Relaxed structures from a DFT study of interstitial O at the metastable form of the coincidence interface of tetragonal MoSi2(110) with O-terminated α-quartz SiO2(0001)

They can include metastable forms and reference structures, such as a clean host or a free molecule. Learned potentials proposed many of the starting structures, and made any amorphous part.

A periodic cell (Mo47O85Si129), relaxed in r2SCAN with the first 48 atoms held:
261
Lattice="13.5521 0 0 6.7438 11.755 0 -0.3492 -0.0214 22.9423" pbc="T T T"
Si 16.511 5.204 0.283
Si 14.201 8.97 0.311
Si 11.928 5.315 0.405
Si 16.348 10.415 0.366
Si 7.39 2.471 0.475
Si 7.372 5.053 0.524
Si 7.349 10.39 0.49
Si 11.913 10.464 0.505
Si 9.685 6.475 0.552
Si 2.932 2.704 0.697
Mo 14.153 3.912 0.733
Mo 16.514 7.814 0.707
Mo 9.684 11.626 0.666
Mo 9.665 3.846 0.772
Si 14.214 6.468 0.814
Mo 7.365 7.794 0.77
Mo 11.899 7.837 0.845
Mo 18.674 11.575 0.752
Mo 14.141 11.664 0.805
Si 5.2 1.276 0.875
Si 9.543 1.252 0.949
Mo 5.162 3.832 0.851
Si 5.188 6.374 0.884
Si 9.77 9.127 0.893
Si 18.676 9.068 0.992
Si 13.552 1.611 1.136
Si 11.629 4.915 20.429
Si 16.412 6.561 20.674
Si 6.897 3.696 20.789
Si 12.889 10.057 20.752
Si 10.749 0.169 20.889
Si 2.037 1.526 20.91
O 11.441 3.391 20.943
Si 7.869 8.209 20.998
O 2.691 5.187 21.535
O 13.506 8.804 21.571
O 2.252 0.127 21.681
O 7.321 2.45 21.734
O 11.479 5.898 21.707
O 16.265 7.817 21.652
O 6.627 4.956 21.784
O 17.121 10.687 21.896
O 12.354 11.065 21.929
O 11.217 1.247 22.045
O 7.086 9.258 22.014
O 1.825 2.641 22.101
O 8.364 7.029 22.054
Si 11.406 2.902 22.54
Mo 1.788 1.882 2.916
Si 8.564 3.203 2.942
Si 10.794 4.499 2.889
Si 15.298 4.525 2.93
Si 15.341 7.143 2.95
Si 13.05 8.451 2.944
Si 8.539 11.034 2.921
Si 13.059 11.018 2.932
Si 17.537 11.031 2.919
Si 4.018 0.56 2.974
Si 8.523 0.55 3.036
Mo 6.277 1.889 3.042
Mo 10.823 1.869 3.019
Si 4.037 3.226 2.997
Si 13.037 3.303 2.959
Si 6.291 4.478 2.961
Mo 4.024 5.828 3.042
Mo 8.544 5.823 2.969
Mo 13.062 5.837 2.99
Si 6.299 7.112 3.007
Si 10.809 7.127 2.972
Si 8.502 8.406 2.963
Si 17.521 8.417 3.05
Mo 6.283 9.725 3.045
Mo 10.775 9.743 3.046
Mo 15.314 9.725 3.039
Si 13.059 0.47 3.1
Si 5.171 1.246 5.218
Si 9.7 1.259 5.236
Si 2.876 2.546 5.228
Mo 14.187 3.846 5.227
Mo 9.679 3.857 5.24
Si 7.429 5.164 5.226
Si 11.927 5.168 5.242
Si 9.648 6.449 5.211
Si 5.133 6.458 5.242
Si 14.162 6.468 5.219
Mo 11.92 7.768 5.243
Si 9.658 9.078 5.219
Si 14.185 9.091 5.226
Si 16.412 10.379 5.246
Mo 9.632 11.71 5.236
Si 0.653 1.258 5.25
Si 7.421 2.553 5.261
Si 11.925 2.558 5.253
Mo 5.149 3.859 5.26
Si 16.435 5.167 5.26
Mo 7.401 7.762 5.262
Mo 16.43 7.771 5.28
Si 5.147 9.079 5.255
Si 7.397 10.366 5.268
Si 11.912 10.379 5.251
Mo 14.167 11.695 5.261
Mo 18.684 11.691 5.274
Si 4.012 0.591 7.466
Si 8.548 0.615 7.492
Si 13.027 0.596 7.525
Mo 1.749 1.903 7.496
Mo 6.28 1.912 7.493
Mo 10.79 1.917 7.498
Si 4.029 3.219 7.497
Si 6.27 4.507 7.517
Mo 4.008 5.83 7.511
Mo 8.546 5.803 7.519
Mo 13.059 5.799 7.505
Si 6.281 7.114 7.531
Si 10.803 7.116 7.465
Si 15.292 7.144 7.502
Si 8.522 8.408 7.52
Si 13.068 8.446 7.528
Si 17.557 8.431 7.528
Mo 6.26 9.71 7.492
Mo 10.761 9.726 7.46
Mo 15.281 9.737 7.543
Si 8.501 11.031 7.511
Si 13.036 11.053 7.501
Si 17.557 11.058 7.53
Si 8.559 3.216 7.55
Si 13.045 3.202 7.574
Si 10.804 4.484 7.573
Si 15.306 4.501 7.559
Si 11.82 10.41 9.647
Si 5.128 1.274 9.725
Si 14.114 1.277 9.726
Si 2.916 2.454 9.69
Mo 5.129 3.862 9.65
Si 9.72 6.456 9.727
Si 14.193 6.482 9.741
Mo 7.436 7.717 9.747
Mo 12.007 7.808 9.679
Mo 16.381 7.877 9.746
Si 16.353 10.489 9.724
Mo 9.559 11.656 9.681
Mo 14.069 11.714 9.688
Mo 18.672 11.741 9.693
Si 9.74 1.288 9.764
Si 7.339 2.537 9.796
Mo 14.283 3.831 9.837
Mo 9.71 3.862 9.823
Si 7.453 5.103 9.758
Si 12.033 5.109 9.815
Si 2.948 5.239 9.801
Si 5.113 6.452 9.777
Si 9.719 9.041 9.777
Si 5.177 9.133 9.784
Si 7.329 10.326 9.753
Mo 14.116 9.157 10.4
Mo 11.887 2.508 10.832
Si 8.814 11.37 11.932
O 9.964 3.654 11.953
Si 15.523 3.882 11.966
Si 7.569 6.741 11.973
Si 16.686 8.68 11.986
Si 13.18 11.612 12.056
Si 12.373 8.224 12.187
O 12.942 9.871 12.303
O 3.353 3.067 12.463
O 0.659 0.046 12.632
O 5.161 0.864 12.561
O 12.36 1.988 12.652
O 8.627 5.8 12.773
O 18.073 8.775 12.834
O 6.238 6.697 12.948
O 15.642 9.566 12.873
O 13.476 7.247 12.956
O 9.462 10.369 13.01
O 15.173 5.025 13.075
O 11.04 8.193 13.121
O 7.576 0.115 13.217
Si 9.332 4.391 13.248
Si 4.407 2.102 13.338
Si 13.261 0.995 13.559
Si 5.45 7.842 13.783
Si 14.234 6.13 13.852
Si 10.304 9.369 13.942
O 5.535 3.077 13.975
Si 15.141 10.691 13.96
O 8.168 3.539 14.054
O 10.517 4.762 14.295
O 3.425 1.429 14.433
O 6.57 8.803 14.448
O 12.303 0.07 14.486
O 14.314 1.806 14.505
O 13.129 5.293 14.679
O 11.422 10.251 14.694
O 16.438 11.322 14.65
O 15.299 6.944 14.765
O 4.453 7.128 14.827
O 9.249 8.634 14.898
Si 6.822 3.342 14.95
O 14.139 10.003 15.024
Si 2.125 1.655 15.377
Si 11.681 5.037 15.37
Si 7.768 8.561 15.518
Si 17.779 11.657 15.477
Si 16.635 6.959 15.677
Si 12.674 10.124 15.71
O 6.544 4.665 15.858
O 6.917 2.079 15.974
O 7.573 7.083 16.082
O 2.3 3.037 16.173
O 11.304 6.36 16.233
O 2.073 0.356 16.337
O 10.792 1.286 16.269
O 11.829 3.745 16.341
O 3.212 5.544 16.432
O 12.459 8.775 16.538
O 18.036 10.427 16.506
O 7.675 9.694 16.646
O 12.613 11.451 16.61
O 16.502 8.23 16.669
Si 7.12 5.776 16.889
Si 6.471 1.081 17.171
Si 11.235 2.519 17.211
Si 2.561 4.27 17.175
Si 11.852 7.476 17.264
Si 8.34 10.966 17.372
Si 17.267 9.395 17.501
O 8.462 5.205 17.584
O 14.69 4.721 17.789
O 7.824 0.704 17.989
O 9.925 3.032 18.014
O 5.981 6.233 17.952
O 5.294 1.719 18.091
O 13.102 6.877 18.082
O 12.383 1.978 18.223
O 10.605 7.978 18.179
O 3.614 3.785 18.29
O 16.152 10.252 18.325
O 9.608 10.466 18.254
O 7.153 11.562 18.264
O 4.832 8.659 18.424
Si 9.246 4.338 18.69
Si 14.061 5.81 18.811
Si 15.233 11.405 19.016
Si 13.133 0.87 19.128
Si 4.432 2.658 19.1
Si 5.458 7.296 19.071
Si 10.242 9.247 19.122
O 10.456 5.213 19.341
O 15.275 6.593 19.515
O 8.134 3.932 19.784
O 13.119 5.009 19.838
O 11.615 9.7 19.829
O 14.032 10.73 19.844
O 12.039 -0.019 19.947
O 9.458 0.518 20
O 3.339 1.829 19.976
O 5.504 3.402 20.041
O 4.324 6.581 19.956
O 6.768 7.683 19.956
O 0.649 1.606 20.085
O 9.14 8.807 20.232

A periodic cell (Mo47O84Si129), relaxed in r2SCAN with the first 48 atoms held:
260
Lattice="13.5521 0 0 6.7438 11.755 0 -0.3492 -0.0214 22.9423" pbc="T T T"
Si 16.511 5.204 0.283
Si 14.201 8.97 0.311
Si 11.928 5.315 0.405
Si 16.348 10.415 0.366
Si 7.39 2.471 0.475
Si 7.372 5.053 0.524
Si 7.349 10.39 0.49
Si 11.913 10.464 0.505
Si 9.685 6.475 0.552
Si 2.932 2.704 0.697
Mo 14.153 3.912 0.733
Mo 16.514 7.814 0.707
Mo 9.684 11.626 0.666
Mo 9.665 3.846 0.772
Si 14.214 6.468 0.814
Mo 7.365 7.794 0.77
Mo 11.899 7.837 0.845
Mo 18.674 11.575 0.752
Mo 14.141 11.664 0.805
Si 5.2 1.276 0.875
Si 9.543 1.252 0.949
Mo 5.162 3.832 0.851
Si 5.188 6.374 0.884
Si 9.77 9.127 0.893
Si 18.676 9.068 0.992
Si 13.552 1.611 1.136
Si 11.629 4.915 20.429
Si 16.412 6.561 20.674
Si 6.897 3.696 20.789
Si 12.889 10.057 20.752
Si 10.749 0.169 20.889
Si 2.037 1.526 20.91
O 11.441 3.391 20.943
Si 7.869 8.209 20.998
O 2.691 5.187 21.535
O 13.506 8.804 21.571
O 2.252 0.127 21.681
O 7.321 2.45 21.734
O 11.479 5.898 21.707
O 16.265 7.817 21.652
O 6.627 4.956 21.784
O 17.121 10.687 21.896
O 12.354 11.065 21.929
O 11.217 1.247 22.045
O 7.086 9.258 22.014
O 1.825 2.641 22.101
O 8.364 7.029 22.054
Si 11.406 2.902 22.54
Mo 1.791 1.88 2.916
Si 8.567 3.2 2.943
Si 10.797 4.497 2.888
Si 15.301 4.523 2.928
Si 15.344 7.141 2.95
Si 13.052 8.449 2.944
Si 8.543 11.032 2.92
Si 13.062 11.016 2.934
Si 17.54 11.029 2.919
Si 8.526 0.548 3.037
Si 4.021 0.558 2.974
Mo 6.281 1.886 3.042
Mo 10.826 1.867 3.019
Si 4.04 3.224 2.996
Si 13.039 3.301 2.958
Si 6.294 4.476 2.959
Mo 4.027 5.825 3.041
Mo 8.548 5.821 2.969
Mo 13.063 5.836 2.991
Si 6.303 7.109 3.006
Si 10.813 7.126 2.974
Si 8.506 8.405 2.963
Si 17.524 8.415 3.048
Mo 6.287 9.723 3.043
Mo 10.779 9.739 3.049
Mo 15.318 9.724 3.04
Si 13.063 0.468 3.098
Si 5.177 1.243 5.219
Si 0.658 1.255 5.246
Si 9.706 1.256 5.237
Si 2.881 2.543 5.225
Mo 14.192 3.843 5.224
Mo 9.682 3.853 5.243
Si 7.434 5.159 5.224
Si 11.932 5.165 5.24
Si 9.653 6.446 5.21
Si 5.138 6.455 5.237
Si 14.166 6.464 5.22
Si 9.667 9.076 5.226
Si 14.188 9.086 5.222
Mo 9.638 11.706 5.238
Si 7.425 2.548 5.259
Si 11.93 2.554 5.253
Mo 5.156 3.851 5.261
Si 2.889 5.163 5.257
Mo 7.408 7.759 5.261
Mo 11.925 7.766 5.25
Mo 16.435 7.765 5.276
Si 5.154 9.076 5.252
Si 7.404 10.363 5.266
Si 11.919 10.374 5.257
Si 16.42 10.376 5.252
Mo 14.169 11.695 5.263
Mo 18.692 11.688 5.27
Si 4.02 0.577 7.459
Si 8.556 0.599 7.499
Si 13.036 0.592 7.519
Mo 1.756 1.901 7.493
Mo 6.297 1.893 7.512
Mo 10.8 1.917 7.504
Si 4.036 3.214 7.494
Si 8.572 3.208 7.546
Si 6.279 4.5 7.515
Si 15.31 4.503 7.547
Mo 4.016 5.824 7.503
Mo 8.547 5.796 7.514
Mo 13.064 5.795 7.507
Si 6.286 7.107 7.526
Si 10.805 7.111 7.467
Si 15.305 7.152 7.497
Si 8.531 8.404 7.516
Si 13.078 8.446 7.549
Si 17.569 8.427 7.521
Mo 6.271 9.705 7.491
Mo 10.773 9.727 7.478
Mo 15.305 9.746 7.502
Si 8.509 11.027 7.511
Si 13.046 11.034 7.517
Si 17.57 11.054 7.522
Si 13.049 3.201 7.567
Si 10.81 4.481 7.576
Mo 5.13 3.854 9.647
Si 5.091 1.256 9.68
Si 14.13 1.264 9.719
Si 2.912 2.459 9.681
Si 9.717 6.449 9.723
Si 14.203 6.512 9.711
Mo 7.439 7.715 9.736
Mo 11.979 7.775 9.676
Mo 16.4 7.853 9.738
Si 11.836 10.373 9.736
Si 16.364 10.462 9.706
Mo 9.57 11.662 9.682
Mo 14.08 11.701 9.749
Mo 18.685 11.726 9.686
Si 9.768 1.28 9.772
Si 7.353 2.577 9.785
Mo 14.287 3.831 9.83
Mo 9.714 3.856 9.828
Si 7.456 5.117 9.761
Si 12.034 5.106 9.821
Si 2.948 5.234 9.778
Si 5.105 6.458 9.775
Si 9.704 9.032 9.771
Si 5.188 9.122 9.783
Si 7.338 10.323 9.757
Mo 14.105 9.153 10.567
Mo 11.935 2.488 10.818
Si 15.531 3.88 11.932
Si 8.85 11.34 11.929
Si 6.672 0.507 11.964
O 9.922 3.691 11.967
Si 7.534 6.762 11.962
Si 16.661 8.681 11.959
Si 12.474 7.847 12.086
O 3.431 3.172 12.376
O 5.313 1.22 12.553
O 12.421 1.966 12.635
O 0.731 0.01 12.706
O 15.512 9.632 12.703
O 8.586 5.844 12.807
O 6.16 6.705 12.886
O 13.503 6.862 12.886
O 17.964 8.796 12.931
O 9.501 10.22 12.89
O 15.215 4.817 13.217
O 11.284 8.175 13.152
O 7.59 0.241 13.285
Si 9.314 4.436 13.258
Si 4.415 2.314 13.37
Si 13.289 0.971 13.573
Si 5.411 7.828 13.784
Si 14.272 5.927 13.939
Si 10.357 9.278 13.866
Si 15.106 10.702 13.894
O 5.472 3.284 14.108
O 8.151 3.57 14.062
O 10.514 4.801 14.297
O 3.416 1.521 14.369
O 6.578 8.745 14.427
O 12.275 0.063 14.461
O 14.3 1.777 14.568
O 16.431 11.207 14.63
O 9.275 8.471 14.743
O 11.348 10.261 14.677
O 13.161 5.168 14.816
O 15.301 6.858 14.782
O 4.458 7.097 14.854
O 14.046 9.96 14.852
Si 6.826 3.473 15.005
Si 2.154 1.756 15.377
Si 11.658 5.021 15.411
Si 7.83 8.607 15.452
Si 17.759 11.634 15.456
Si 12.638 10.147 15.646
Si 16.634 6.973 15.7
O 6.625 4.848 15.833
O 6.908 2.22 16.043
O 2.327 3.203 16.048
O 10.722 1.267 16.234
O 11.325 6.387 16.224
O 7.617 7.278 16.308
O 7.849 9.932 16.349
O 11.728 3.734 16.386
O 2.206 0.579 16.481
O 12.452 8.83 16.537
O 18.053 10.441 16.515
O 12.668 11.521 16.472
O 3.246 5.638 16.573
O 16.465 8.3 16.607
Si 7.179 5.876 16.948
Si 6.481 1.116 17.156
Si 11.176 2.469 17.22
Si 2.572 4.312 17.189
Si 11.87 7.506 17.254
Si 8.412 11.066 17.333
Si 17.26 9.407 17.489
O 8.51 5.223 17.587
O 14.686 4.716 17.802
O 7.823 0.698 17.97
O 6.003 6.207 18.009
O 5.288 1.668 18.106
O 9.884 2.978 18.057
O 13.128 6.907 18.061
O 12.353 1.912 18.192
O 10.62 7.987 18.174
O 9.615 10.467 18.241
O 7.152 11.523 18.222
O 3.603 3.729 18.271
O 16.153 10.261 18.323
O 4.81 8.629 18.394
Si 9.251 4.326 18.698
Si 14.062 5.825 18.806
Si 15.23 11.411 19.014
Si 13.138 0.83 19.105
Si 4.436 2.632 19.102
Si 5.452 7.294 19.083
Si 10.243 9.251 19.119
O 10.468 5.2 19.33
O 15.283 6.6 19.508
O 8.129 3.951 19.787
O 13.114 5.032 19.832
O 11.614 9.706 19.828
O 14.029 10.735 19.84
O 9.462 0.521 19.994
O 0.664 1.581 20.047
O 3.352 1.819 19.995
O 5.513 3.396 20.022
O 4.326 6.577 19.969
O 6.756 7.711 19.959
O 18.79 11.717 19.951
O 9.138 8.804 20.221

A periodic cell (Mo47O85Si129), relaxed in r2SCAN with the first 48 atoms held:
261
Lattice="13.5521 0 0 6.7438 11.755 0 -0.3492 -0.0214 22.9423" pbc="T T T"
Si 16.511 5.204 0.283
Si 14.201 8.97 0.311
Si 11.928 5.315 0.405
Si 16.348 10.415 0.366
Si 7.39 2.471 0.475
Si 7.372 5.053 0.524
Si 7.349 10.39 0.49
Si 11.913 10.464 0.505
Si 9.685 6.475 0.552
Si 2.932 2.704 0.697
Mo 14.153 3.912 0.733
Mo 16.514 7.814 0.707
Mo 9.684 11.626 0.666
Mo 9.665 3.846 0.772
Si 14.214 6.468 0.814
Mo 7.365 7.794 0.77
Mo 11.899 7.837 0.845
Mo 18.674 11.575 0.752
Mo 14.141 11.664 0.805
Si 5.2 1.276 0.875
Si 9.543 1.252 0.949
Mo 5.162 3.832 0.851
Si 5.188 6.374 0.884
Si 9.77 9.127 0.893
Si 18.676 9.068 0.992
Si 13.552 1.611 1.136
Si 11.629 4.915 20.429
Si 16.412 6.561 20.674
Si 6.897 3.696 20.789
Si 12.889 10.057 20.752
Si 10.749 0.169 20.889
Si 2.037 1.526 20.91
O 11.441 3.391 20.943
Si 7.869 8.209 20.998
O 2.691 5.187 21.535
O 13.506 8.804 21.571
O 2.252 0.127 21.681
O 7.321 2.45 21.734
O 11.479 5.898 21.707
O 16.265 7.817 21.652
O 6.627 4.956 21.784
O 17.121 10.687 21.896
O 12.354 11.065 21.929
O 11.217 1.247 22.045
O 7.086 9.258 22.014
O 1.825 2.641 22.101
O 8.364 7.029 22.054
Si 11.406 2.902 22.54
Mo 1.796 1.868 2.912
Si 8.572 3.186 2.94
Si 10.801 4.484 2.883
Si 15.306 4.512 2.921
Si 15.349 7.132 2.943
Si 13.059 8.44 2.947
Si 8.548 11.021 2.917
Si 13.069 11.002 2.932
Si 17.544 11.017 2.92
Si 4.028 0.546 2.972
Si 8.531 0.535 3.042
Mo 6.289 1.87 3.043
Mo 10.829 1.852 3.02
Si 4.047 3.21 2.991
Si 13.042 3.291 2.954
Si 6.302 4.464 2.955
Mo 4.031 5.816 3.037
Mo 8.553 5.809 2.965
Mo 13.069 5.824 2.986
Si 6.31 7.101 3.001
Si 10.817 7.116 2.968
Si 8.512 8.395 2.961
Si 17.532 8.404 3.046
Mo 6.293 9.714 3.04
Mo 10.786 9.73 3.048
Mo 15.323 9.712 3.046
Si 13.065 0.456 3.097
Si 0.668 1.233 5.238
Si 5.19 1.219 5.219
Si 9.714 1.23 5.246
Si 2.893 2.519 5.212
Si 11.936 2.528 5.244
Mo 5.17 3.826 5.245
Mo 9.691 3.829 5.239
Mo 14.198 3.821 5.215
Si 2.899 5.139 5.239
Si 7.445 5.139 5.216
Si 11.935 5.141 5.223
Si 5.154 6.434 5.227
Si 9.661 6.426 5.203
Si 14.175 6.444 5.201
Mo 11.936 7.746 5.245
Si 5.164 9.056 5.249
Si 9.679 9.057 5.223
Si 14.205 9.069 5.25
Si 16.43 10.351 5.244
Mo 9.65 11.685 5.235
Si 7.435 2.525 5.258
Mo 7.421 7.742 5.251
Mo 16.444 7.753 5.273
Si 7.414 10.344 5.256
Si 11.931 10.356 5.256
Mo 14.187 11.664 5.281
Mo 18.695 11.665 5.276
Si 4.033 0.546 7.457
Si 8.568 0.569 7.52
Si 13.055 0.559 7.505
Mo 1.77 1.872 7.479
Mo 6.31 1.865 7.509
Mo 10.813 1.882 7.51
Si 4.052 3.178 7.476
Si 8.586 3.178 7.541
Si 13.059 3.162 7.544
Si 6.298 4.47 7.5
Si 15.324 4.462 7.512
Mo 4.043 5.771 7.46
Mo 8.56 5.768 7.507
Mo 13.063 5.761 7.481
Si 6.299 7.077 7.511
Si 10.815 7.083 7.456
Si 15.336 7.085 7.479
Si 8.541 8.38 7.504
Si 13.088 8.41 7.512
Si 17.579 8.396 7.51
Mo 6.288 9.679 7.476
Mo 10.789 9.693 7.484
Si 8.524 10.999 7.507
Si 13.047 11.006 7.54
Si 10.813 4.448 7.557
Mo 15.283 9.701 7.604
Si 17.576 11.014 7.564
Mo 5.146 3.812 9.625
Si 14.195 6.39 9.641
Mo 16.435 7.709 9.63
Si 0.603 1.228 9.696
Si 5.104 1.224 9.676
Si 2.93 2.429 9.671
Si 2.963 5.185 9.718
Si 5.128 6.411 9.746
Si 9.707 6.423 9.705
Mo 7.459 7.694 9.723
Mo 11.999 7.747 9.695
Si 5.201 9.056 9.733
Mo 9.58 11.631 9.679
Mo 18.73 11.697 9.687
Si 9.796 1.257 9.777
Si 7.371 2.561 9.785
Mo 9.725 3.843 9.83
Mo 14.293 3.789 9.801
Si 7.45 5.103 9.753
Si 12.029 5.051 9.77
Si 9.708 9.018 9.753
Si 7.354 10.283 9.756
Si 11.84 10.359 9.771
Mo 14.096 11.691 9.754
Si 16.483 10.488 10.032
Mo 14.231 9.065 10.269
Mo 11.977 2.473 10.788
O 15.615 8.151 11.595
Si 15.509 3.917 11.909
Si 8.811 11.363 11.92
Si 6.68 0.597 11.966
O 9.904 3.73 11.981
Si 7.54 6.776 11.969
Si 12.211 7.598 12.048
Si 16.621 9.382 12.072
O 3.424 3.243 12.351
O 5.264 1.262 12.499
O 12.421 1.978 12.602
O 18.068 8.836 12.61
O 0.683 0.002 12.704
O 8.598 5.88 12.824
O 6.174 6.743 12.892
O 13.366 6.858 12.889
O 9.504 10.286 12.895
O 15.186 4.883 13.173
O 11.196 8.196 13.156
O 7.575 0.493 13.32
Si 4.378 2.347 13.341
Si 9.294 4.455 13.28
O 15.881 10.02 13.347
Si 13.228 0.954 13.568
Si 5.344 7.916 13.656
Si 14.21 5.948 13.917
Si 10.289 9.31 13.89
O 5.439 3.282 14.115
O 8.114 3.599 14.062
Si 15.089 11.114 14.19
O 3.342 1.554 14.303
O 12.124 0.065 14.372
O 10.474 4.798 14.358
O 6.47 8.817 14.407
O 14.223 1.734 14.603
O 4.292 7.233 14.666
O 9.162 8.529 14.723
O 11.281 10.248 14.741
O 13.121 5.129 14.768
O 15.162 6.903 14.803
Si 6.797 3.458 15.008
O 13.971 10.295 15.004
O 9.458 0.083 15.081
Si 2.111 1.733 15.361
Si 11.643 5.102 15.431
Si 7.714 8.633 15.435
Si 11.005 0.028 15.553
Si 16.56 7.007 15.62
Si 12.543 10.266 15.748
O 6.585 4.8 15.883
O 6.896 2.179 16.014
O 2.291 3.151 16.092
O 11.36 6.539 16.133
O 7.522 7.257 16.217
O 2.22 0.502 16.399
O 11.133 1.382 16.386
O 3.244 5.616 16.404
O 7.741 9.899 16.419
O 17.977 10.445 16.445
O 11.743 3.947 16.552
O 16.439 8.271 16.623
O 12.495 8.927 16.618
O 12.424 11.611 16.61
Si 7.143 5.881 16.939
Si 2.559 4.35 17.14
Si 6.426 1.163 17.191
Si 11.87 7.585 17.257
Si 8.347 11.08 17.324
Si 11.273 2.638 17.356
Si 17.23 9.413 17.46
O 8.501 5.293 17.593
O 14.679 4.805 17.734
O 7.772 0.689 17.971
O 5.98 6.23 18.006
O 5.298 1.829 18.131
O 9.859 3.018 18.052
O 13.085 6.938 18.09
O 10.588 8.044 18.146
O 7.086 11.683 18.127
O 3.571 3.838 18.284
O 16.137 10.273 18.305
O 9.519 10.497 18.287
O 12.388 2.169 18.428
O 4.804 8.662 18.369
Si 9.228 4.368 18.694
Si 14.046 5.853 18.795
Si 15.217 11.417 19.008
Si 13.115 0.912 19.133
Si 4.399 2.736 19.122
Si 5.441 7.329 19.073
Si 10.218 9.286 19.124
O 10.449 5.217 19.35
O 15.27 6.603 19.518
O 8.094 3.956 19.756
O 13.107 5.029 19.809
O 11.602 9.733 19.821
O 14.032 10.728 19.846
O 12.029 -0.018 19.921
O 6.753 7.737 19.946
O 9.454 0.517 19.994
O 3.32 1.865 19.968
O 4.32 6.608 19.963
O 0.652 1.563 20.109
O 5.464 3.454 20.088
O 9.149 8.801 20.243
